Relaxed structures from a DFT study of the aqueous equilibrium [Cu(H2O)6]²⁺ + C2H4N4 ⇌ [Cu(C2H4N4)(H2O)5]²⁺ + H2O; ligand, in any protonation state: 3-amino-1,2,4-triazole

They can include metastable forms and fragments. Learned potentials proposed many of the starting structures.

A dissolved species (2 C, 1 Cu, 14 H, 4 N and 5 O atoms, charge +2, doublet), relaxed in B3LYP-D4 in a continuum of water:
26
pbc="F F F"
Cu -0.175 -0.794 0.557
C -1.323 1.992 -2.082
N -0.023 2.417 -2.011
C 0.61 1.587 -1.136
N 1.911 1.635 -0.815
N -0.289 0.703 -0.701
N -1.503 0.964 -1.304
H -2.078 2.464 -2.707
H 2.225 1.051 -0.037
H 2.454 2.454 -1.068
O -2.383 -1.303 0.015
O -0.839 0.417 2.131
O 0.602 -2.036 -0.932
O 2.004 -0.349 1.298
O -0.163 -2.393 1.78
H 1.166 -1.571 -1.573
H -2.453 -2.103 -0.528
H 2.04 -0.027 2.213
H -1.054 -2.652 2.071
H -1.471 1.1 1.849
H 0.352 -2.255 2.593
H -2.468 -0.554 -0.616
H 0.395 3.199 -2.514
H 2.612 -1.104 1.27
H -1.299 -0.087 2.824
H 1.149 -2.757 -0.579

A dissolved species (2 C, 1 Cu, 12 H, 4 N and 4 O atoms, charge +2, doublet), relaxed in B3LYP-D4 in a continuum of water:
23
pbc="F F F"
Cu 0.506 -1.022 0.113
C -1.755 1.472 -2.055
N -1.119 2.47 -1.367
C -0.231 1.865 -0.53
N 0.553 2.501 0.351
N -0.331 0.547 -0.724
N -1.299 0.313 -1.682
H -2.526 1.649 -2.802
H 0.665 3.507 0.277
H 1.291 1.959 0.798
O -0.658 -2.176 -1.087
O 2.047 0.069 0.925
O -0.638 -0.968 2.037
O 1.503 -2.692 0.612
H -1.278 3.473 -1.457
H -1.219 -1.501 -1.551
H -1.265 -2.763 -0.604
H 2.27 -0.208 1.83
H 2.876 0.008 0.42
H -0.834 -1.841 2.414
H -1.501 -0.531 1.956
H 1.993 -2.639 1.451
H 0.953 -3.492 0.674

A dissolved species (2 C, 1 Cu, 10 H, 4 N and 3 O atoms, charge +2, doublet), relaxed in B3LYP-D4 in a continuum of water:
20
pbc="F F F"
Cu -0.943 -0.592 -0.684
C 0.534 1.148 2.582
N 1.609 1.469 1.798
C 1.359 0.964 0.558
N 2.16 1.102 -0.502
N 0.167 0.354 0.61
N -0.34 0.481 1.891
H 0.449 1.423 3.632
H 3.091 1.489 -0.385
H 1.932 0.591 -1.352
O -2.415 -0.542 0.66
O -2.194 -1.395 -1.989
O 0.531 -0.747 -2.049
H -1.82 -2.062 -2.59
H -2.828 -1.401 0.854
H 1.001 -1.6 -2.005
H -3.01 -1.782 -1.623
H 2.439 1.989 2.08
H 0.235 -0.654 -2.972
H -1.956 -0.234 1.487

A dissolved species (2 C, 1 Cu, 14 H, 4 N and 5 O atoms, charge +2, doublet), relaxed in B3LYP-D4 in a continuum of water:
26
pbc="F F F"
Cu -0.303 0.536 -0.565
C 0.71 0.762 2.231
N 0.445 -0.051 1.158
C 0.775 -1.291 1.575
N 0.653 -2.43 0.875
N 1.209 -1.185 2.844
N 1.171 0.115 3.27
H 0.547 1.836 2.213
H 1.087 -3.271 1.244
H 0.577 -2.339 -0.142
O -1.192 2.491 0.318
O -1.025 1.196 -2.338
O 1.446 1.559 -1.002
O -2.106 -0.421 -0.195
O 0.433 -1.354 -1.796
H 1.539 -1.932 3.453
H -1.074 3.267 -0.253
H -2.151 2.43 0.454
H -1.099 0.493 -3.005
H -1.909 1.596 -2.276
H 2.252 1.094 -0.721
H 1.557 1.722 -1.954
H -2.044 -1.22 0.355
H -2.567 -0.699 -1.004
H 1.261 -1.213 -2.28
H -0.194 -1.691 -2.456

A dissolved species (2 C, 1 Cu, 14 H, 4 N and 5 O atoms, charge +2, doublet), relaxed in B3LYP-D4 in a continuum of water:
26
pbc="F F F"
Cu -0.312 0.532 -0.565
C 0.71 0.758 2.229
N 0.439 -0.055 1.157
C 0.765 -1.295 1.575
N 0.636 -2.435 0.876
N 1.202 -1.19 2.844
N 1.17 0.11 3.268
H 0.552 1.833 2.211
H 1.066 -3.278 1.246
H 0.56 -2.344 -0.14
O -1.22 2.476 0.323
O -1.032 1.185 -2.343
O 1.433 1.563 -0.996
O -2.112 -0.427 -0.203
O 0.431 -1.36 -1.796
H 1.53 -1.937 3.453
H -0.87 3.285 -0.083
H -2.181 2.535 0.203
H -1.133 0.474 -2.998
H -1.906 1.607 -2.276
H 2.24 1.104 -0.709
H 1.548 1.723 -1.947
H -2.063 -1.173 0.417
H -2.527 -0.784 -1.006
H 1.263 -1.215 -2.275
H -0.189 -1.695 -2.463

A dissolved species with 12 outer waters (2 C, 1 Cu, 38 H, 4 N and 17 O atoms, charge +2, doublet), relaxed in B3LYP-D4 in a continuum of water:
62
pbc="F F F"
Cu 0.79 0.782 -0.066
C 1.658 0.602 2.825
N 1.372 -0.048 1.656
C 1.509 -1.35 1.955
N 1.284 -2.399 1.113
N 1.855 -1.45 3.247
N 1.954 -0.21 3.811
H 1.639 1.685 2.922
H 1.771 -3.258 1.367
H 1.387 -2.147 0.119
O 0.106 2.805 0.959
O 0.152 1.622 -1.827
O 2.621 1.688 -0.242
O -0.916 -0.255 0.089
O 1.607 -1.134 -1.42
H 2.046 -2.313 3.792
H 0.348 3.543 0.38
H -0.874 2.855 1.039
H 0.046 0.906 -2.505
H -0.759 2.013 -1.727
H 3.248 1.06 -0.683
H 2.564 2.443 -0.87
H -1.429 -0.05 0.909
H -1.552 -0.224 -0.673
H 2.503 -0.843 -1.695
H 1.034 -1.086 -2.212
O -3.651 -2.101 1.645
H -2.846 -2.661 1.483
H -4.198 -2.594 2.274
O -0.335 -0.569 -3.351
H -0.397 -0.584 -4.318
H -1.259 -0.606 -3.006
O -2.436 0.217 2.284
H -2.969 -0.615 2.187
H -1.985 0.156 3.14
O -2.647 2.665 1.131
H -2.717 1.799 1.602
H -3.202 3.292 1.62
O 4.079 0.023 -1.818
H 4.963 -0.34 -1.661
H 4.154 0.634 -2.598
O -2.386 2.498 -1.569
H -2.701 3.289 -2.029
H -2.578 2.635 -0.608
O -4.782 -1.425 -0.778
H -5.09 -2.232 -1.218
H -4.421 -1.726 0.091
O -1.415 -3.519 1.082
H -1.303 -4.346 1.575
H -0.539 -3.072 1.136
O -2.653 -0.219 -1.969
H -2.801 0.751 -1.947
H -3.467 -0.652 -1.605
O 2.176 3.362 -2.383
H 1.965 4.304 -2.468
H 1.317 2.88 -2.35
O 4.041 1.886 -3.784
H 3.664 1.593 -4.628
H 3.358 2.476 -3.387
O 2.372 -3.763 4.751
H 3.104 -4.302 4.411
H 1.62 -4.375 4.799

A dissolved species with 12 outer waters (2 C, 1 Cu, 38 H, 4 N and 17 O atoms, charge +2, doublet), relaxed in B3LYP-D4 in a continuum of water:
62
pbc="F F F"
Cu -0.106 -0.386 -0.227
C -0.981 2.562 -2.902
N 0.273 2.268 -3.354
C 0.766 1.331 -2.505
N 1.967 0.717 -2.617
N -0.161 1.067 -1.582
N -1.26 1.856 -1.842
H -1.638 3.291 -3.371
H 2.36 0.387 -1.726
H 2.628 1.131 -3.27
O -2.529 -1.022 -0.385
O -0.802 0.895 1.249
O 0.28 -1.727 -1.801
O 2.228 -0.182 0.047
O 0.092 -1.887 1.07
H 0.899 -1.342 -2.447
H -2.638 -1.317 -1.318
H 2.462 0.351 0.841
H -0.778 -2.183 1.433
H -1.698 1.231 0.968
H 0.613 -1.579 1.859
H -2.994 -0.166 -0.292
H 0.767 2.689 -4.171
H 2.631 -1.068 0.202
H -0.963 0.446 2.119
H 0.706 -2.593 -1.516
O 2.777 -3.252 3.094
H 2.251 -2.446 3.312
H 3.533 -3.237 3.7
O 3.308 -2.696 0.497
H 4.25 -2.818 0.303
H 3.193 -2.93 1.456
O -3.115 1.623 0.138
H -2.593 1.881 -0.667
H -3.715 2.369 0.369
O -4.825 3.698 0.777
H -4.538 4.22 1.544
H -5.711 3.383 1.017
O 1.652 3.346 -5.514
H 1.726 4.314 -5.503
H 1.257 3.142 -6.378
O 1.305 -0.962 3.321
H 0.422 -0.702 3.659
H 1.772 -0.129 3.075
O 2.631 1.252 2.369
H 2.062 2.041 2.179
H 3.48 1.589 2.691
O 0.82 3.092 1.581
H 0.169 2.36 1.457
H 0.431 3.667 2.256
O -2.445 -2.341 1.934
H -2.884 -3.201 2.008
H -2.692 -1.96 1.052
O -1.395 -0.397 3.575
H -1.993 0.048 4.194
H -1.91 -1.129 3.165
O -2.236 -1.839 -2.988
H -2.505 -2.737 -3.236
H -1.3 -1.919 -2.697
O 1.519 -3.953 -1.12
H 0.978 -4.556 -0.587
H 2.199 -3.591 -0.496
